Relaxed point defects in ScHo2Ni2 (R-3)

Each is one defect in a periodic cell, named by the atoms that it adds and removes. Nearby atoms may have rearranged, and its site needn't be the most stable one. Unless it was free, the lattice is the bulk crystal's, which may come from another functional.

One interstitial N atom (Ho24NNi24Sc12), relaxed in r2SCAN with the lattice free:
61
Lattice="8.2398 4.7573 -5.1897 8.2398 -4.7573 5.1897 0 -9.5145 -5.1896" pbc="T T T"
Sc 8.249 -4.768 -7.271
Ni 7.608 -7.337 -6.796
Ni 10.817 -4.127 -6.822
Ni 6.426 -2.852 -6.805
Ho 4.982 -5.357 -6.425
Ho 10.334 -7.278 -6.334
Ho 9.403 -1.75 -6.334
Sc 4.131 -2.393 -5.202
Ho 2.997 -10.178 -4.098
Ho 7.32 -6.62 -4.098
Ho 15.583 -6.599 -4.07
Ho 2.077 -4.654 -4.098
Ho 10.33 -4.642 -4.069
Ho 7.123 -3.072 -4.07
Ho 11.444 0.498 -4.069
Ho 11.243 -10.275 -3.978
Ho 6.11 2.524 -3.978
Ni 5.96 -9.046 -3.633
Ni 14.27 -8.99 -3.607
Ni 1.576 -7.787 -3.633
Ni 9.796 -7.771 -3.599
Ni 4.858 -4.619 -3.633
Ni 13.096 -4.606 -3.581
Ni 10.093 -1.915 -3.581
Ni 5.708 -0.74 -3.607
Ni 9.001 2.526 -3.599
Sc 4.131 -7.151 -3.147
Sc 12.366 -7.15 -3.132
Sc 8.254 -0.011 -3.132
N 4.131 2.364 -2.607
Sc 8.248 -9.533 -2.082
Sc 4.136 -2.394 -2.082
Sc 12.371 -2.393 -2.066
Ni 7.501 -12.07 -1.615
Ni 10.794 -8.804 -1.607
Ni 6.41 -7.629 -1.633
Ni 3.407 -4.938 -1.633
Ni 11.644 -4.925 -1.58
Ni 6.707 -1.773 -1.615
Ni 14.927 -1.757 -1.58
Ni 2.232 -0.554 -1.607
Ni 10.542 -0.498 -1.58
Ho 10.393 -12.068 -1.235
Ho 5.26 0.731 -1.235
Ho 5.058 -10.042 -1.145
Ho 9.38 -6.472 -1.144
Ho 6.172 -4.902 -1.145
Ho 14.426 -4.89 -1.115
Ho 0.92 -2.945 -1.144
Ho 9.182 -2.924 -1.115
Ho 13.506 0.634 -1.115
Sc 4.131 -7.151 -0.012
Sc 0.011 -0.015 -0.012
Sc 8.251 -0.015 -0.012
Ho 7.099 -7.794 1.121
Ho 6.168 -2.266 1.12
Ho 11.521 -4.187 1.211
Ni 10.077 -6.692 1.591
Ni 5.685 -5.417 1.609
Ni 8.895 -2.207 1.583
Sc 8.253 -4.776 2.058
